Relaxed structures: F-43m ZnS(110) on Immm Rb2PtS2(001)

4 cells of ZnS(110) on 3 of Rb2PtS2(001), with [1-10] along [010]; the film is strained by +1.7% and −4.4% in the plane and +0.4% along its normal. The learned potential PET-MAD placed the film on the substrate, for up to three pairs of terminations. DFT then relaxed up to 6 Å on each side of the interface, with the rest of the substrate held and the rest of the film rigid, and the same atoms of each slab alone.

The interface (15 Pt, 30 Rb, 70 S and 40 Zn atoms), relaxed in r2SCAN+rVV10:
155
Lattice="0 7.2623 0 -10.9245 0 0 0 0 57.6" pbc="T T F"
Rb -9.104 3.635 7.227
Rb -5.463 3.635 7.227
Rb -1.821 3.635 7.227
Pt -9.11 0.001 8.89
Pt -5.469 0.001 8.89
Pt -1.827 0.001 8.89
S -7.288 1.522 8.888
S -3.646 1.522 8.888
S -0.005 1.522 8.888
S -7.291 5.741 8.888
S -3.649 5.741 8.888
S -0.008 5.741 8.888
Rb -9.111 3.631 10.845
Rb -5.469 3.631 10.845
Rb -1.827 3.631 10.845
Rb -10.923 7.261 11.924
Rb -7.282 7.261 11.924
Rb -3.64 7.261 11.924
S -9.104 2.104 13.823
S -5.462 2.104 13.823
S -1.821 2.104 13.823
Pt -7.283 3.631 13.823
Pt -3.642 3.631 13.823
Pt 0 3.631 13.823
S -9.104 5.158 13.823
S -5.462 5.158 13.823
S -1.821 5.158 13.823
Rb -7.283 0 15.701
Rb -3.642 0 15.701
Rb 0 0 15.701
Rb -9.104 3.631 16.841
Rb -5.462 3.631 16.841
Rb -1.821 3.631 16.841
Pt -9.104 0 18.719
Pt -5.462 0 18.719
Pt -1.821 0 18.719
S -7.283 1.527 18.719
S -3.642 1.527 18.719
S 0 1.527 18.719
S -7.283 5.736 18.719
S -3.642 5.736 18.719
S 0 5.736 18.719
Rb -9.104 3.631 20.597
Rb -5.462 3.631 20.597
Rb -1.821 3.631 20.597
Rb -7.283 0 21.737
Rb -3.642 0 21.737
Rb 0 0 21.737
S -9.104 2.104 23.615
S -5.462 2.104 23.615
S -1.821 2.104 23.615
Pt -7.283 3.631 23.615
Pt -3.642 3.631 23.615
Pt 0 3.631 23.615
S -9.104 5.158 23.615
S -5.462 5.158 23.615
S -1.821 5.158 23.615
Rb -7.282 0.002 25.529
Rb 0 0.001 25.512
Rb -3.643 0 25.551
Rb -9.096 3.632 26.589
Rb -5.455 3.632 26.638
Rb -1.831 3.631 26.598
S -10.921 1.513 28.516
S -7.277 1.523 28.54
S -7.278 5.743 28.538
S -10.921 5.754 28.514
Pt -9.1 0.002 28.559
Pt -5.463 0.002 28.584
Pt -1.824 0.002 28.571
S -3.651 1.519 28.599
S -3.651 5.747 28.596
Rb -9.106 3.633 30.148
Rb -1.784 3.637 30.134
Rb -5.514 3.635 30.359
S -2.232 1.84 32.926
S -7.675 1.858 32.893
S -7.674 5.435 32.891
S -2.232 5.452 32.924
Zn -8.846 0.015 33.358
Zn -3.42 0.014 33.388
Zn -3.329 3.647 33.634
Zn -8.775 3.647 33.662
S -10.487 0.015 34.941
Zn -6.491 1.818 34.88
Zn -1.017 1.808 34.884
Zn -6.492 5.475 34.878
Zn -1.018 5.484 34.883
S -5.053 0.015 34.962
S -10.541 3.647 35.032
S -5.081 3.647 35.029
Zn -9.202 0.015 36.889
Zn -3.739 0.015 36.892
S -7.77 1.824 36.853
S -2.305 1.823 36.853
Zn -9.18 3.646 36.922
Zn -3.715 3.646 36.919
S -7.77 5.468 36.852
S -2.304 5.47 36.852
S -10.524 0.015 38.784
S -5.062 0.015 38.784
Zn -6.474 1.83 38.784
Zn -1.012 1.83 38.784
S -10.524 3.646 38.784
S -5.062 3.646 38.784
Zn -6.474 5.461 38.784
Zn -1.012 5.461 38.784
Zn -9.205 0.015 40.691
Zn -3.743 0.015 40.691
S -7.793 1.83 40.691
S -2.33 1.83 40.691
Zn -9.205 3.646 40.691
Zn -3.743 3.646 40.691
S -7.793 5.462 40.691
S -2.33 5.462 40.691
S -10.524 0.015 42.598
S -5.062 0.015 42.598
Zn -6.474 1.83 42.598
Zn -1.012 1.83 42.598
S -10.524 3.646 42.598
S -5.062 3.646 42.598
Zn -6.474 5.461 42.598
Zn -1.012 5.461 42.598
Zn -9.205 0.015 44.505
Zn -3.743 0.015 44.505
S -7.793 1.83 44.505
S -2.33 1.83 44.505
Zn -9.205 3.646 44.505
Zn -3.743 3.646 44.505
S -7.793 5.462 44.505
S -2.33 5.462 44.505
S -10.505 0.021 46.433
S -5.043 0.021 46.433
Zn -6.463 1.837 46.379
Zn -1.001 1.837 46.379
S -10.505 3.652 46.433
S -5.043 3.652 46.433
Zn -6.463 5.468 46.379
Zn -1.001 5.468 46.379
S -7.8 1.841 48.283
S -2.338 1.841 48.283
S -7.8 5.472 48.283
S -2.338 5.472 48.283
Zn -9.222 0.025 48.411
Zn -3.759 0.025 48.411
Zn -9.222 3.656 48.411
Zn -3.759 3.656 48.411
Zn -6.098 1.842 49.76
Zn -0.636 1.842 49.76
Zn -6.098 5.473 49.76
Zn -0.636 5.473 49.76
S -10.431 0.025 50.363
S -4.968 0.025 50.363
S -10.431 3.656 50.363
S -4.968 3.656 50.363

The strained slab of F-43m ZnS(110) alone (40 S and 40 Zn atoms), relaxed in r2SCAN+rVV10:
80
Lattice="0 7.2623 0 -10.9245 0 0 0 0 30.72" pbc="T T F"
S -7.7 1.834 6.641
S -2.239 1.834 6.64
S -7.7 5.465 6.641
S -2.239 5.465 6.64
Zn -8.829 0.02 7.244
Zn -3.367 0.019 7.243
Zn -8.829 3.651 7.243
Zn -3.367 3.651 7.243
Zn -6.491 1.832 8.594
Zn -1.03 1.833 8.593
Zn -6.491 5.463 8.594
Zn -1.029 5.463 8.594
S -10.533 0.017 8.723
S -5.07 0.017 8.723
S -10.532 3.648 8.722
S -5.07 3.648 8.723
Zn -9.194 0.013 10.625
Zn -3.733 0.013 10.625
S -7.775 1.829 10.574
S -2.313 1.828 10.573
Zn -9.196 3.645 10.625
Zn -3.733 3.644 10.625
S -7.774 5.46 10.573
S -2.313 5.46 10.573
S -10.529 0.007 12.501
S -5.067 0.007 12.501
Zn -6.479 1.823 12.501
Zn -1.017 1.823 12.501
S -10.529 3.638 12.501
S -5.067 3.638 12.501
Zn -6.479 5.454 12.501
Zn -1.017 5.454 12.501
Zn -9.21 0.007 14.408
Zn -3.748 0.007 14.408
S -7.798 1.823 14.408
S -2.336 1.823 14.408
Zn -9.21 3.638 14.408
Zn -3.748 3.638 14.408
S -7.798 5.454 14.408
S -2.336 5.454 14.408
S -10.529 0.007 16.315
S -5.067 0.007 16.315
Zn -6.479 1.823 16.315
Zn -1.017 1.823 16.315
S -10.529 3.638 16.315
S -5.067 3.638 16.315
Zn -6.479 5.454 16.315
Zn -1.017 5.454 16.315
Zn -9.21 0.007 18.222
Zn -3.748 0.007 18.222
S -7.798 1.823 18.222
S -2.336 1.823 18.222
Zn -9.21 3.638 18.222
Zn -3.748 3.638 18.222
S -7.798 5.454 18.222
S -2.336 5.454 18.222
S -10.51 0.013 20.15
S -5.048 0.013 20.15
Zn -6.468 1.829 20.096
Zn -1.006 1.829 20.096
S -10.51 3.645 20.15
S -5.048 3.645 20.15
Zn -6.468 5.46 20.096
Zn -1.006 5.46 20.096
S -7.805 1.833 22
S -2.343 1.833 22
S -7.805 5.464 22
S -2.343 5.464 22
Zn -9.227 0.017 22.128
Zn -3.764 0.017 22.128
Zn -9.227 3.648 22.128
Zn -3.764 3.648 22.128
Zn -6.103 1.834 23.477
Zn -0.641 1.834 23.477
Zn -6.103 5.465 23.477
Zn -0.641 5.465 23.477
S -10.436 0.018 24.08
S -4.973 0.018 24.08
S -10.436 3.649 24.08
S -4.973 3.649 24.08
